Relaxed surfaces of VB2 (P6/mmm)

Miller indices refer to the conventional cell with roughly a = 3.0 Å, c = 3.1 Å. A slab's termination, or an adsorbate's site, needn't be the most stable one. Unless it was free, the lattice is the bulk crystal's, which may come from another functional.

A (0001) slab (6 B and 3 V atoms), relaxed in r2SCAN with the first 4 atoms held:
9
Lattice="2.9856 0 0 -1.4928 2.5856 0 0 0 22.0915" pbc="T T F"
V 0 0 6.169
B 1.493 0.862 7.492
B 0 1.724 7.492
V 0 0 9.043
B 1.493 0.862 10.542
B 0 1.724 10.542
V 0 0 12.025
B 1.493 0.862 13.551
B 0 1.724 13.551

A (0001) slab with O added as an adsorbate (42 B, 1 O and 21 V atoms), relaxed in r2SCAN with the first 35 atoms held:
64
Lattice="-1.4928 7.7569 0 -7.4641 2.5856 0 0 0 22.0915" pbc="T T F"
B -1.493 0.862 6.034
B -2.986 1.724 6.034
B -5.971 3.448 6.034
B -2.986 3.448 6.034
B -7.464 4.309 6.034
B -4.478 4.309 6.034
B -1.493 4.309 6.034
B -7.464 6.033 6.034
B -4.478 6.033 6.034
B -1.493 6.033 6.034
B -5.971 6.895 6.034
B -2.986 6.895 6.034
B -5.971 8.619 6.034
B -7.464 9.481 6.034
V 0 0 7.561
V -4.478 2.586 7.561
V -1.493 2.586 7.561
V -5.971 5.171 7.561
V -2.986 5.171 7.561
V -7.464 7.757 7.561
V -4.478 7.757 7.561
B -1.493 0.862 9.043
B -2.986 1.724 9.043
B -5.971 3.448 9.043
B -2.986 3.448 9.043
B -7.464 4.309 9.043
B -4.478 4.309 9.043
B -1.493 4.309 9.043
B -7.464 6.033 9.043
B -4.478 6.033 9.043
B -1.493 6.033 9.043
B -5.971 6.895 9.043
B -2.986 6.895 9.043
B -5.971 8.619 9.043
B -7.464 9.481 9.043
V -4.478 2.584 10.545
V -1.491 2.599 10.545
V -5.973 5.172 10.545
V -2.985 5.172 10.545
V -7.464 7.757 10.545
V -4.491 7.751 10.545
V -8.946 10.335 10.545
B -1.493 0.862 11.958
B -2.992 1.726 12.081
B -5.976 3.445 12.105
B -2.981 3.445 12.105
B -7.459 4.314 12.081
B -4.478 4.309 12.09
B -1.49 4.31 12.104
B -7.469 6.034 12.112
B -4.479 6.038 12.105
B -1.489 6.037 12.112
B -5.973 6.897 12.104
B -2.984 6.888 12.081
B -5.97 8.614 12.112
B -7.465 9.478 12.104
V -4.514 2.602 13.414
V -2.982 5.132 13.414
V -5.939 5.194 13.414
V -7.464 7.757 13.426
V -0.106 0.067 13.473
V -1.498 2.461 13.473
V -4.368 7.815 13.473
O -1.493 0.862 14.568

A (0001) slab with O added as an adsorbate (42 B, 1 O and 21 V atoms), relaxed in r2SCAN with the first 35 atoms held:
64
Lattice="-1.4928 7.7569 0 -7.4641 2.5856 0 0 0 22.0915" pbc="T T F"
B -1.493 0.862 6.034
B -2.986 1.724 6.034
B -5.971 3.448 6.034
B -2.986 3.448 6.034
B -7.464 4.309 6.034
B -4.478 4.309 6.034
B -1.493 4.309 6.034
B -7.464 6.033 6.034
B -4.478 6.033 6.034
B -1.493 6.033 6.034
B -5.971 6.895 6.034
B -2.986 6.895 6.034
B -5.971 8.619 6.034
B -7.464 9.481 6.034
V 0 0 7.561
V -4.478 2.586 7.561
V -1.493 2.586 7.561
V -5.971 5.171 7.561
V -2.986 5.171 7.561
V -7.464 7.757 7.561
V -4.478 7.757 7.561
B -1.493 0.862 9.043
B -2.986 1.724 9.043
B -5.971 3.448 9.043
B -2.986 3.448 9.043
B -7.464 4.309 9.043
B -4.478 4.309 9.043
B -1.493 4.309 9.043
B -7.464 6.033 9.043
B -4.478 6.033 9.043
B -1.493 6.033 9.043
B -5.971 6.895 9.043
B -2.986 6.895 9.043
B -5.971 8.619 9.043
B -7.464 9.481 9.043
V 0 0 10.544
V -1.488 2.585 10.543
V -5.971 5.171 10.544
V -2.986 5.172 10.544
V -7.469 7.758 10.543
V -4.484 2.593 10.555
V -4.473 7.75 10.555
B -2.979 1.729 12.028
B -5.978 8.614 12.028
B -1.492 0.86 12.105
B -2.989 3.449 12.105
B -5.97 3.451 12.102
B -7.462 4.309 12.094
B -4.479 4.312 12.102
B -1.494 4.31 12.091
B -7.463 6.032 12.091
B -4.478 6.031 12.102
B -1.495 6.034 12.094
B -5.968 6.893 12.105
B -2.986 6.892 12.102
B -7.465 9.483 12.105
V 0 0 13.417
V -1.484 2.592 13.417
V -5.973 5.163 13.419
V -2.984 5.179 13.419
V -7.472 7.75 13.417
V -4.429 2.492 13.493
V -4.528 7.851 13.493
O -3.732 1.293 14.702
